Relaxed crystal structures

Mn2RuAl2Ge (P4/mmm), relaxed in r2SCAN:
{"group": "P4/mmm", "cell": {"a": 3.096, "c": 8.612}, "sites": [["Ru", "1a", 0, 0, 0], ["Al", "2h", 0.5, 0.5, 0.1582], ["Mn", "2g", 0, 0, 0.3463], ["Ge", "1d", 0.5, 0.5, 0.5]]}

Mn2CoAl2Ge (P4/mmm), relaxed in r2SCAN:
{"group": "P4/mmm", "cell": {"a": 2.82, "c": 10.055}, "sites": [["Co", "1a", 0, 0, 0], ["Al", "2h", 0.5, 0.5, 0.1401], ["Mn", "2g", 0, 0, 0.318], ["Ge", "1d", 0.5, 0.5, 0.5]]}

Mn4CuAl4Ge (P4/m), relaxed in r2SCAN:
{"group": "P4/m", "cell": {"a": 6.184, "c": 3.579}, "sites": [["Cu", "1a", 0, 0, 0], ["Mn", "4j", 0.3947, 0.2026, 0], ["Al", "4k", 0.0953, 0.3005, 0.5], ["Ge", "1d", 0.5, 0.5, 0.5]]}

Mn4Cu2AlGe (I4mm), relaxed in r2SCAN:
{"group": "I4mm", "cell": {"a": 3.874, "c": 14.309}, "sites": [["Mn", "4b", 0, 0.5, 0], ["Mn", "2a", 0, 0, 0.1279], ["Mn", "2a", 0, 0, 0.8714], ["Cu", "4b", 0, 0.5, 0.2513], ["Al", "2a", 0, 0, 0.3718], ["Ge", "2a", 0, 0, 0.6343]]}

Mn4Rh2AlGe (I4mm), relaxed in r2SCAN:
{"group": "I4mm", "cell": {"a": 4.297, "c": 12.165}, "sites": [["Mn", "4b", 0, 0.5, 0], ["Mn", "2a", 0, 0, 0.1211], ["Mn", "2a", 0, 0, 0.8767], ["Rh", "4b", 0, 0.5, 0.2479], ["Al", "2a", 0, 0, 0.3597], ["Ge", "2a", 0, 0, 0.631]]}
